Relaxed structures: Pna21 BiInO3(110) on Pnma CsPbBr3(010)

1 cell of BiInO3(110) on 1 of CsPbBr3(010), with [1-10] along [001]; the film is strained by +1.3% and −3.2% in the plane and +1.3% along its normal. The learned potential PET-MAD placed the film on the substrate, for up to three pairs of terminations. DFT then relaxed up to 6 Å on each side of the interface, with the rest of the substrate held and the rest of the film rigid, and the same atoms of each slab alone.

The interface (20 Bi, 24 Br, 8 Cs, 20 In, 60 O and 8 Pb atoms), relaxed in r2SCAN+rVV10:
140
Lattice="7.9385 0 0 0 8.429 0 0 0 57.6" pbc="T T F"
Br 0.334 0.029 6.911
Br 3.622 4.257 6.916
Cs 7.91 3.66 7.198
Cs 4.011 7.874 7.198
Br 5.485 1.664 9.517
Br 6.424 5.88 9.52
Pb 3.96 4.213 9.838
Pb 0.011 8.424 9.834
Br 1.503 2.573 10.307
Br 2.468 6.785 10.307
Cs 3.791 0.582 12.87
Br 4.482 4.184 12.87
Cs 0.179 4.796 12.87
Br 7.426 8.398 12.87
Br 1.507 2.561 15.401
Br 2.463 6.776 15.401
Pb 0 0 15.809
Pb 3.969 4.215 15.809
Br 5.476 1.653 16.217
Br 6.432 5.868 16.217
Br 0.513 0.031 18.748
Cs 7.76 3.633 18.748
Br 3.457 4.245 18.748
Cs 4.148 7.847 18.748
Br 5.476 1.653 21.279
Br 6.432 5.868 21.279
Pb 0 0 21.687
Pb 3.969 4.215 21.687
Br 1.507 2.561 22.095
Br 2.463 6.776 22.095
Cs 3.974 0.616 24.317
Cs 0.076 4.812 24.367
Br 7.506 0.085 24.644
Br 4.165 4.127 24.72
Br 2.315 6.952 26.673
Br 6.189 5.754 27.329
Pb 3.355 5.05 28.555
Br 4.732 2.077 28.786
Br 1.209 2.732 28.772
Pb 6.525 7.983 29.047
Bi 2.5 8.209 29.306
O 1.688 6.298 29.744
O 4.387 7.209 29.676
Bi 6.938 4.353 30.1
O 6.892 2.293 31.03
O 6.885 6.729 30.964
O 5.056 4.472 31.124
O 1.537 0.22 31.369
In 4.872 2.328 31.636
In 0.96 2.258 31.658
In 0.971 6.496 31.72
In 4.852 6.527 31.687
O 0.349 4.442 31.915
O 2.9 2.741 32.207
O 4.706 0.279 32.292
O 2.947 6.468 32.553
Bi 2.778 0.014 33.495
Bi 6.71 0.041 33.564
O 5.418 2.906 33.704
O 5.723 6.515 33.724
O 0.374 2.249 33.767
O 0.639 7.198 33.787
Bi 3.295 4.129 33.935
Bi 7.265 4.166 33.965
O 3.143 2.236 35.101
O 1.397 4.496 35.151
O 3.177 7.213 35.394
O 5.764 0.283 35.533
In 1.17 2.315 35.802
In 5.15 2.311 35.8
In 1.182 6.53 35.791
In 5.14 6.523 35.795
O 4.527 4.495 36.063
O 7.115 2.995 36.202
O 0.947 0.287 36.43
O 7.152 6.469 36.553
Bi 6.987 8.403 37.63
Bi 3.013 8.424 37.653
O 1.686 2.945 37.822
O 4.591 2.278 37.881
O 1.974 6.491 37.86
O 4.88 7.165 37.917
Bi 3.549 4.21 38.088
Bi 7.515 4.188 38.108
O 7.35 2.255 39.187
O 5.618 4.504 39.307
O 7.388 7.213 39.539
O 2.036 0.283 39.678
In 1.422 2.311 39.945
In 5.381 2.315 39.947
In 1.413 6.523 39.94
In 5.393 6.53 39.936
O 0.8 4.495 40.208
O 3.388 2.995 40.347
O 5.158 0.287 40.575
O 3.424 6.469 40.697
Bi 3.259 8.403 41.775
Bi 7.224 8.424 41.798
O 0.864 2.278 42.026
O 5.897 2.945 41.966
O 6.185 6.491 42.005
O 1.153 7.165 42.062
Bi 7.76 4.21 42.233
Bi 3.788 4.188 42.253
O 3.623 2.255 43.331
O 1.89 4.504 43.452
O 3.661 7.213 43.684
O 6.247 0.283 43.823
In 1.654 2.315 44.092
In 5.633 2.311 44.09
In 1.666 6.53 44.081
In 5.624 6.523 44.085
O 5.011 4.495 44.353
O 7.598 2.995 44.492
O 1.425 0.277 44.721
O 7.629 6.427 44.815
Bi 3.486 0.005 45.9
Bi 7.465 8.341 45.984
O 5.101 2.265 46.135
O 2.175 2.897 46.109
O 2.492 6.471 46.101
O 5.345 7.182 46.168
Bi 4.085 4.134 46.344
Bi 0.011 4.197 46.379
O 7.788 2.249 47.363
O 6.028 4.527 47.531
O 7.847 6.915 47.739
O 2.433 0.157 47.996
In 1.919 6.416 48.142
In 1.846 2.264 48.161
In 5.796 6.567 48.194
In 5.998 2.379 48.458
O 1.315 4.44 48.647
O 5.678 0.215 48.83
O 3.922 2.326 48.756
O 3.848 6.566 49.045
Bi 3.787 0.344 49.743
O 1.411 1.975 50.174
O 6.644 3.305 50.186
Bi 0.604 3.78 50.649

The strained slab of Pna21 BiInO3(110) alone (20 Bi, 20 In and 60 O atoms), relaxed in r2SCAN+rVV10:
100
Lattice="7.9385 0 0 0 8.429 0 0 0 34.56" pbc="T T F"
Bi 2.218 8.008 6.587
O 1.402 6.207 7.063
O 4.111 7.533 7.06
Bi 6.969 4.586 7.479
O 6.908 2.374 8.185
O 5.078 4.448 8.392
O 6.836 6.56 8.456
O 1.496 0.249 8.578
In 4.763 6.609 8.793
In 4.958 2.373 9.033
In 0.892 2.227 9.087
In 0.959 6.5 9.08
O 0.376 4.393 9.238
O 2.905 2.716 9.484
O 4.729 0.336 9.697
O 2.958 6.486 9.863
Bi 2.808 0.004 10.843
Bi 6.665 8.381 10.895
O 0.323 2.278 11.126
O 5.411 2.986 11.055
O 5.649 6.506 11.081
O 0.642 7.151 11.123
Bi 3.28 4.142 11.238
Bi 7.26 4.238 11.324
O 3.127 2.237 12.408
O 1.388 4.51 12.498
O 3.156 7.232 12.733
O 5.743 0.302 12.872
In 1.149 2.334 13.141
In 5.129 2.33 13.139
In 1.162 6.55 13.13
In 5.119 6.542 13.134
O 4.507 4.515 13.402
O 7.094 3.014 13.541
O 0.926 0.307 13.769
O 7.131 6.488 13.892
Bi 2.992 0.014 14.992
Bi 6.966 8.423 14.969
O 4.57 2.297 15.22
O 1.665 2.965 15.161
O 1.953 6.51 15.199
O 4.859 7.184 15.256
Bi 3.528 4.229 15.427
Bi 7.494 4.207 15.447
O 7.33 2.274 16.526
O 5.597 4.523 16.646
O 7.367 7.232 16.878
O 2.015 0.302 17.017
In 1.402 2.33 17.284
In 5.361 2.334 17.286
In 1.392 6.542 17.279
In 5.373 6.55 17.275
O 0.779 4.515 17.547
O 3.367 3.014 17.686
O 5.137 0.307 17.914
O 3.404 6.488 18.036
Bi 7.203 0.014 19.137
Bi 3.239 8.423 19.114
O 5.876 2.965 19.305
O 6.164 6.51 19.344
O 0.843 2.297 19.365
O 1.132 7.184 19.401
Bi 3.767 4.207 19.592
Bi 7.739 4.229 19.572
O 3.602 2.274 20.67
O 1.87 4.523 20.791
O 3.64 7.232 21.023
O 6.226 0.302 21.162
In 1.633 2.334 21.431
In 5.613 2.33 21.429
In 1.645 6.55 21.42
In 5.603 6.542 21.424
O 4.99 4.515 21.692
O 7.578 3.014 21.831
O 1.404 0.296 22.059
O 7.608 6.446 22.154
Bi 3.465 0.025 23.239
Bi 7.444 8.361 23.323
O 2.154 2.916 23.448
O 2.471 6.49 23.439
O 5.08 2.285 23.474
O 5.324 7.201 23.506
Bi 4.064 4.153 23.683
Bi 7.929 4.217 23.718
O 7.767 2.268 24.702
O 6.008 4.546 24.87
O 7.826 6.934 25.078
O 2.413 0.176 25.335
In 1.825 2.283 25.5
In 1.898 6.435 25.481
In 5.775 6.586 25.533
In 5.978 2.398 25.797
O 1.294 4.459 25.986
O 3.901 2.345 26.095
O 5.657 0.235 26.169
O 3.827 6.585 26.384
Bi 3.766 0.364 27.082
O 1.391 1.995 27.513
O 6.623 3.324 27.525
Bi 0.583 3.8 27.988

The interface (20 Bi, 24 Br, 8 Cs, 20 In, 60 O and 8 Pb atoms), relaxed in r2SCAN+rVV10:
140
Lattice="7.9385 0 0 0 8.429 0 0 0 57.6" pbc="T T F"
Br 0.334 0.029 7.182
Br 3.622 4.257 7.187
Cs 7.91 3.66 7.469
Cs 4.011 7.874 7.469
Br 5.485 1.664 9.788
Br 6.424 5.88 9.791
Pb 3.96 4.213 10.11
Pb 0.011 8.424 10.106
Br 1.503 2.573 10.579
Br 2.468 6.785 10.578
Cs 3.791 0.582 13.141
Br 4.482 4.184 13.141
Cs 0.179 4.796 13.141
Br 7.426 8.398 13.141
Br 1.507 2.561 15.672
Br 2.463 6.776 15.672
Pb 0 0 16.08
Pb 3.969 4.215 16.08
Br 5.476 1.653 16.488
Br 6.432 5.868 16.488
Br 0.513 0.031 19.019
Cs 7.76 3.633 19.019
Br 3.457 4.245 19.019
Cs 4.148 7.847 19.019
Br 5.476 1.653 21.55
Br 6.432 5.868 21.55
Pb 0 0 21.958
Pb 3.969 4.215 21.958
Br 1.507 2.561 22.367
Br 2.463 6.776 22.367
Cs 4.116 0.358 24.71
Cs 0.059 4.829 24.71
Br 4.381 3.902 24.915
Br 7.705 0.174 24.98
Br 2.412 6.589 26.955
Br 6.124 5.975 27.67
Br 0.852 3.234 27.937
Pb 3.643 4.098 27.931
Pb 0.332 0.513 28.345
Br 5.324 1.621 29.177
Bi 3.905 7.141 29.679
O 2.149 8.305 29.656
O 2.989 5.224 29.941
Bi 0.044 6.275 30.18
O 7.787 0.194 30.834
O 7.923 4.283 31.113
O 6.088 6.406 31.156
In 1.853 0.352 31.683
In 2.08 4.422 31.689
In 5.955 0.305 31.753
O 2.394 2.348 31.782
In 5.958 4.406 31.876
O 3.946 8.029 31.913
O 1.337 6.523 32.026
O 5.77 2.31 32.46
O 4.024 4.491 32.617
Bi 3.764 2.543 33.568
Bi 7.859 2.574 33.691
O 1.433 0.284 33.825
O 6.463 8.049 33.762
O 1.692 3.902 33.918
O 6.811 4.522 33.856
Bi 0.41 6.769 34.043
Bi 4.352 6.83 34.049
O 4.195 0.304 35.134
O 2.483 6.518 35.273
O 4.231 3.796 35.489
O 6.817 2.297 35.629
In 2.224 0.265 35.898
In 6.203 0.269 35.896
In 2.236 4.479 35.887
In 6.194 4.486 35.891
O 5.581 6.514 36.159
O 0.23 8.014 36.298
O 2 2.293 36.526
O 0.267 4.54 36.648
Bi 0.102 2.606 37.726
Bi 4.066 2.585 37.748
O 2.739 8.063 37.917
O 5.645 0.302 37.977
O 5.933 3.844 38.013
O 3.027 4.518 37.956
Bi 0.63 6.821 38.203
Bi 4.602 6.799 38.184
O 0.465 0.325 39.282
O 6.671 6.505 39.403
O 0.503 3.796 39.634
O 3.09 2.297 39.774
In 2.476 0.269 40.041
In 6.435 0.265 40.043
In 2.466 4.486 40.036
In 6.447 4.479 40.032
O 1.853 6.514 40.303
O 4.441 8.014 40.443
O 6.211 2.293 40.671
O 4.478 4.54 40.793
Bi 0.339 2.585 41.893
Bi 4.313 2.606 41.871
O 1.917 0.302 42.121
O 7.238 4.518 42.1
O 6.95 8.063 42.062
O 2.206 3.844 42.158
Bi 0.875 6.799 42.329
Bi 4.841 6.821 42.348
O 4.676 0.325 43.427
O 2.944 6.505 43.547
O 4.714 3.796 43.779
O 7.301 2.297 43.919
In 2.707 0.265 44.188
In 6.687 0.269 44.186
In 2.719 4.479 44.176
In 6.677 4.486 44.181
O 6.064 6.514 44.448
O 0.713 8.014 44.588
O 2.412 2.301 44.674
O 0.738 4.501 44.964
Bi 0.597 2.526 45.872
Bi 4.499 2.518 46.037
O 6.131 0.368 46.227
O 3.217 8.255 46.211
O 6.39 3.713 46.271
O 3.404 4.391 46.313
Bi 1.101 6.806 46.552
Bi 4.969 6.939 46.591
O 0.875 0.304 47.551
O 7.149 6.475 47.727
O 3.76 2.284 48.169
In 6.903 4.411 48.19
In 6.867 0.309 48.274
O 2.468 6.579 48.31
O 0.967 3.779 48.396
In 3.022 4.623 48.418
In 2.88 0.232 48.458
O 4.938 8.065 48.6
O 6.786 2.231 49.12
O 5.112 4.475 49.198
Bi 4.687 2.585 50.081
O 2.088 1.061 50.183
Bi 1.015 2.775 50.373
O 2.861 3.835 50.388

The strained slab of Pna21 BiInO3(110) alone (20 Bi, 20 In and 60 O atoms), relaxed in r2SCAN+rVV10:
100
Lattice="7.9385 0 0 0 8.429 0 0 0 34.56" pbc="T T F"
O 2.098 8.043 6.931
Bi 3.93 6.973 6.961
O 2.824 5.278 7.141
Bi 0.268 6.783 7.243
O 7.776 0.24 8.124
O 6.111 6.418 8.2
O 0.017 3.822 8.72
In 1.929 0.392 8.904
In 2.069 4.423 8.872
O 3.982 7.972 8.93
O 2.498 2.344 9.008
In 5.988 0.169 9.133
In 6.03 4.504 9.052
O 1.19 6.486 9.151
O 5.741 2.232 9.591
O 4.077 4.494 9.758
Bi 7.921 2.711 10.741
Bi 3.867 2.571 10.761
O 1.55 0.159 11.01
O 6.5 7.903 11.049
O 1.718 4.034 11.106
O 6.756 4.566 11.09
Bi 0.449 6.721 11.281
Bi 4.35 6.718 11.457
O 4.214 0.266 12.346
O 2.543 6.5 12.647
O 4.24 3.781 12.73
O 6.826 2.282 12.87
In 2.233 0.25 13.139
In 6.212 0.254 13.137
In 2.245 4.463 13.127
In 6.203 4.471 13.132
O 5.59 6.499 13.399
O 0.239 7.999 13.539
O 2.01 2.277 13.767
O 0.276 4.525 13.889
Bi 0.111 2.591 14.967
Bi 4.076 2.57 14.989
O 5.654 0.287 15.217
O 3.036 4.503 15.196
O 2.748 8.048 15.158
O 5.942 3.829 15.254
Bi 0.639 6.806 15.444
Bi 4.611 6.784 15.424
O 0.474 0.31 16.523
O 6.68 6.49 16.643
O 0.512 3.781 16.875
O 3.099 2.282 17.015
In 2.485 0.254 17.282
In 6.444 0.25 17.284
In 2.475 4.471 17.277
In 6.456 4.463 17.272
O 1.863 6.499 17.544
O 4.45 7.999 17.684
O 6.221 2.277 17.912
O 4.487 4.525 18.034
Bi 0.348 2.57 19.134
Bi 4.322 2.591 19.112
O 7.247 4.503 19.341
O 6.959 8.048 19.303
O 1.926 0.287 19.362
O 2.215 3.829 19.398
Bi 0.884 6.784 19.569
Bi 4.85 6.806 19.589
O 4.685 0.31 20.668
O 2.953 6.49 20.788
O 4.723 3.781 21.02
O 7.31 2.282 21.16
In 2.716 0.25 21.428
In 6.696 0.254 21.427
In 2.728 4.463 21.417
In 6.686 4.471 21.422
O 6.074 6.499 21.689
O 0.723 7.999 21.828
O 2.421 2.285 21.915
O 0.747 4.486 22.204
Bi 0.606 2.511 23.112
Bi 4.508 2.503 23.278
O 6.141 0.353 23.467
O 6.399 3.698 23.512
O 3.227 8.24 23.452
O 3.413 4.376 23.554
Bi 1.11 6.791 23.793
Bi 4.979 6.924 23.832
O 0.884 0.289 24.792
O 7.158 6.46 24.967
O 3.769 2.268 25.41
In 6.912 4.396 25.431
In 6.876 0.294 25.515
O 0.976 3.764 25.637
O 2.477 6.564 25.551
In 2.889 0.216 25.699
In 3.031 4.608 25.659
O 4.947 8.05 25.841
O 6.795 2.216 26.361
O 5.122 4.46 26.439
Bi 4.696 2.57 27.322
O 2.097 1.046 27.424
Bi 1.024 2.76 27.614
O 2.87 3.82 27.628

The interface (20 Bi, 24 Br, 8 Cs, 20 In, 60 O and 8 Pb atoms), relaxed in r2SCAN+rVV10:
140
Lattice="7.9385 0 0 0 8.429 0 0 0 57.6" pbc="T T F"
Br 0.334 0.029 6.891
Br 3.622 4.257 6.896
Cs 7.91 3.66 7.178
Cs 4.011 7.874 7.179
Br 5.485 1.664 9.498
Br 6.424 5.88 9.5
Pb 3.96 4.213 9.819
Pb 0.011 8.424 9.815
Br 1.503 2.573 10.288
Br 2.468 6.785 10.288
Cs 3.791 0.582 12.85
Br 4.482 4.184 12.85
Cs 0.179 4.796 12.85
Br 7.426 8.398 12.85
Br 1.507 2.561 15.381
Br 2.463 6.776 15.381
Pb 0 0 15.789
Pb 3.969 4.215 15.789
Br 5.476 1.653 16.198
Br 6.432 5.868 16.198
Br 0.513 0.031 18.729
Cs 7.76 3.633 18.729
Br 3.457 4.245 18.729
Cs 4.148 7.847 18.729
Br 5.476 1.653 21.259
Br 6.432 5.868 21.259
Pb 0 0 21.668
Pb 3.969 4.215 21.668
Br 1.507 2.561 22.076
Br 2.463 6.776 22.076
Br 7.542 8.39 24.547
Cs 3.741 0.509 24.596
Cs 0.283 4.899 24.578
Br 4.496 4.418 24.69
Br 1.654 2.768 27.262
Pb 4.037 4.301 27.401
Br 2.507 6.713 27.385
Br 5.509 1.579 27.474
Br 7.029 5.294 29.162
Pb 0.449 8.263 29.329
O 2.187 1.135 30.167
O 7.367 1.794 30.162
Bi 5.335 2.786 30.239
Bi 1.284 3.021 30.373
O 3.324 3.465 31.36
O 5.055 1.092 31.458
O 7.791 7.619 31.673
O 5.053 6.243 31.837
In 7.007 5.559 31.898
In 3.075 1.116 32.114
In 3.204 5.402 32.136
In 7.092 1.102 32.173
O 6.38 3.475 32.161
O 1.087 2.034 32.455
O 1.141 5.368 32.613
O 2.87 7.556 32.784
Bi 0.941 7.245 33.838
Bi 4.965 7.288 33.881
O 3.572 1.926 34.074
O 6.834 6.003 34.126
O 6.506 1.217 34.16
O 3.893 5.34 34.176
Bi 5.462 3.155 34.283
Bi 1.482 3.15 34.417
O 1.298 1.192 35.401
O 7.5 3.415 35.59
O 1.335 6.126 35.795
O 3.921 7.625 35.934
In 3.308 1.224 36.201
In 7.267 1.228 36.203
In 3.298 5.436 36.196
In 7.279 5.444 36.192
O 2.685 3.409 36.464
O 5.273 1.908 36.603
O 7.043 7.63 36.831
O 5.31 5.382 36.953
Bi 5.145 7.317 38.031
Bi 1.171 7.337 38.053
O 7.782 1.859 38.222
O 2.749 1.192 38.282
O 0.132 5.404 38.261
O 3.038 6.079 38.318
Bi 1.706 3.123 38.489
Bi 5.673 3.102 38.508
O 5.508 1.168 39.587
O 3.776 3.417 39.708
O 5.546 6.126 39.94
O 0.194 7.625 40.079
In 3.539 1.228 40.348
In 7.519 1.224 40.346
In 3.551 5.444 40.337
In 7.509 5.436 40.341
O 6.896 3.409 40.608
O 1.545 1.908 40.748
O 3.316 7.63 40.976
O 1.582 5.382 41.098
Bi 1.417 7.317 42.176
Bi 5.382 7.337 42.198
O 6.96 1.192 42.427
O 4.055 1.859 42.367
O 4.343 5.404 42.406
O 7.249 6.079 42.463
Bi 5.918 3.123 42.634
Bi 1.946 3.102 42.653
O 1.781 1.168 43.732
O 0.048 3.417 43.853
O 1.819 6.126 44.084
O 4.405 7.625 44.224
In 3.791 1.224 44.491
In 7.75 1.228 44.493
In 3.781 5.436 44.486
In 7.762 5.444 44.481
O 3.169 3.409 44.753
O 5.756 1.908 44.893
O 7.529 7.632 45.136
O 5.795 5.408 45.261
Bi 5.613 7.348 46.298
O 3.166 1.19 46.502
O 0.294 1.869 46.467
Bi 1.638 7.287 46.451
O 0.493 5.455 46.648
O 3.514 6.046 46.639
Bi 6.138 3.117 46.811
Bi 2.142 3.152 46.795
O 5.953 1.133 47.928
O 4.235 3.388 47.957
O 6.024 6.272 48.372
In 3.902 1.268 48.521
In 0.096 1.377 48.568
O 0.76 7.811 48.605
In 4.035 5.348 48.689
O 7.261 3.309 48.777
In 7.914 5.23 48.754
O 2.022 2.084 48.907
O 3.733 7.774 49.232
O 2.031 5.445 49.274
Bi 1.842 7.181 50.39
Bi 5.839 7.223 50.378
O 7.73 6.208 50.62
O 4.62 5.645 50.694

The strained slab of Pna21 BiInO3(110) alone (20 Bi, 20 In and 60 O atoms), relaxed in r2SCAN+rVV10:
100
Lattice="7.9385 0 0 0 8.429 0 0 0 34.56" pbc="T T F"
O 2.446 1.419 6.932
O 7.271 1.994 6.998
Bi 1.218 2.99 7.247
Bi 5.2 2.981 7.261
O 5.029 1.226 8.342
O 3.343 3.552 8.414
O 5.043 6.269 8.713
In 7.08 1.046 8.886
In 3.03 1.137 8.947
O 7.714 7.546 8.879
O 6.303 3.58 9.04
In 3.161 5.479 9.112
In 6.969 5.589 9.067
O 1.046 2.064 9.253
O 1.109 5.362 9.682
O 2.83 7.604 9.661
Bi 0.934 7.331 10.81
Bi 4.925 7.361 10.839
O 6.562 1.246 10.99
O 3.553 1.848 10.989
O 3.892 5.401 11.12
Bi 5.42 3.075 11.194
O 6.76 6.079 11.162
Bi 1.449 3.14 11.345
O 1.275 1.194 12.355
O 7.483 3.411 12.502
O 1.314 6.121 12.732
O 3.9 7.62 12.872
In 3.286 1.219 13.139
In 7.245 1.223 13.141
In 3.277 5.431 13.134
In 7.258 5.438 13.13
O 2.664 3.403 13.401
O 5.252 1.903 13.541
O 7.022 7.624 13.769
O 5.288 5.377 13.891
Bi 1.15 7.332 14.991
Bi 5.123 7.311 14.969
O 2.728 1.186 15.219
O 7.761 1.853 15.16
O 0.111 5.399 15.198
O 3.017 6.073 15.256
Bi 1.685 3.118 15.427
Bi 5.652 3.096 15.446
O 5.487 1.163 16.525
O 3.754 3.412 16.645
O 5.525 6.121 16.877
O 0.173 7.62 17.017
In 3.518 1.223 17.286
In 7.497 1.219 17.284
In 3.53 5.438 17.274
In 7.488 5.431 17.279
O 6.875 3.403 17.546
O 1.524 1.903 17.686
O 3.295 7.624 17.914
O 1.561 5.377 18.036
Bi 1.396 7.311 19.114
Bi 5.361 7.332 19.136
O 4.033 1.853 19.305
O 4.322 5.399 19.343
O 6.939 1.186 19.364
O 7.228 6.073 19.401
Bi 1.924 3.096 19.591
Bi 5.896 3.118 19.571
O 1.759 1.163 20.67
O 0.027 3.412 20.79
O 1.797 6.121 21.022
O 4.384 7.62 21.162
In 3.77 1.219 21.429
In 7.729 1.223 21.431
In 3.76 5.431 21.424
In 7.741 5.438 21.419
O 3.147 3.403 21.691
O 5.735 1.903 21.831
O 7.507 7.626 22.073
O 5.774 5.402 22.199
Bi 5.591 7.343 23.236
O 3.145 1.184 23.44
O 0.273 1.863 23.405
Bi 1.617 7.281 23.388
O 0.472 5.45 23.586
O 3.492 6.041 23.576
Bi 2.121 3.147 23.733
Bi 6.117 3.111 23.748
O 5.931 1.127 24.865
O 4.214 3.382 24.895
O 6.003 6.267 25.309
In 3.881 1.263 25.459
In 0.075 1.371 25.506
O 0.739 7.806 25.543
In 4.014 5.343 25.627
O 7.239 3.304 25.715
In 7.893 5.224 25.692
O 2.001 2.079 25.845
O 2.01 5.439 26.212
O 3.712 7.769 26.17
Bi 1.82 7.175 27.327
Bi 5.817 7.218 27.316
O 4.599 5.64 27.632
O 7.709 6.202 27.558
